Relaxed crystal structures

Rb2HgCl2F2 (I4/mmm), relaxed in r2SCAN:
{"group": "I4/mmm", "cell": {"a": 4.748, "c": 15.516}, "sites": [["Rb", "4e", 0, 0, 0.3791], ["Hg", "2a", 0, 0, 0], ["F", "4c", 0, 0.5, 0], ["Cl", "4e", 0, 0, 0.1626]]}

Rb2HgCl4 (I4/mmm), relaxed in r2SCAN:
{"group": "I4/mmm", "cell": {"a": 5.343, "c": 16.087}, "sites": [["Rb", "4e", 0, 0, 0.3639], ["Hg", "2a", 0, 0, 0], ["Cl", "4c", 0, 0.5, 0], ["Cl", "4e", 0, 0, 0.1619]]}

Rb2AgF4 (I4/mmm), relaxed in r2SCAN:
{"group": "I4/mmm", "cell": {"a": 4.417, "c": 13.634}, "sites": [["Rb", "4e", 0, 0, 0.3589], ["Ag", "2a", 0, 0, 0], ["F", "4c", 0, 0.5, 0], ["F", "4e", 0, 0, 0.1576]]}

Rb2AuF4 (I4/mmm), relaxed in r2SCAN:
{"group": "I4/mmm", "cell": {"a": 4.599, "c": 13.331}, "sites": [["Rb", "4e", 0, 0, 0.3634], ["Au", "2a", 0, 0, 0], ["F", "4c", 0, 0.5, 0], ["F", "4e", 0, 0, 0.1591]]}

K2Yb2Sb2F (I4/mmm), relaxed in r2SCAN:
{"group": "I4/mmm", "cell": {"a": 4.899, "c": 17.943}, "sites": [["Sb", "4e", 0, 0, 0.3877], ["F", "2a", 0, 0, 0], ["Yb", "4c", 0, 0.5, 0], ["K", "4e", 0, 0, 0.1826]]}

Na2Yb2Bi2F (I4/mmm), relaxed in r2SCAN:
{"group": "I4/mmm", "cell": {"a": 4.83, "c": 16.966}, "sites": [["Bi", "4e", 0, 0, 0.3743], ["F", "2a", 0, 0, 0], ["Yb", "4c", 0, 0.5, 0], ["Na", "4e", 0, 0, 0.1847]]}

K2Lu2Bi2F (I4/mmm), relaxed in r2SCAN:
{"group": "I4/mmm", "cell": {"a": 4.791, "c": 18.587}, "sites": [["Bi", "4e", 0, 0, 0.3875], ["F", "2a", 0, 0, 0], ["Lu", "4c", 0, 0.5, 0], ["K", "4e", 0, 0, 0.183]]}

K2Lu2Pb2F (I4/mmm), relaxed in r2SCAN:
{"group": "I4/mmm", "cell": {"a": 4.899, "c": 18.187}, "sites": [["Pb", "4e", 0, 0, 0.3923], ["F", "2a", 0, 0, 0], ["Lu", "4c", 0, 0.5, 0], ["K", "4e", 0, 0, 0.1815]]}
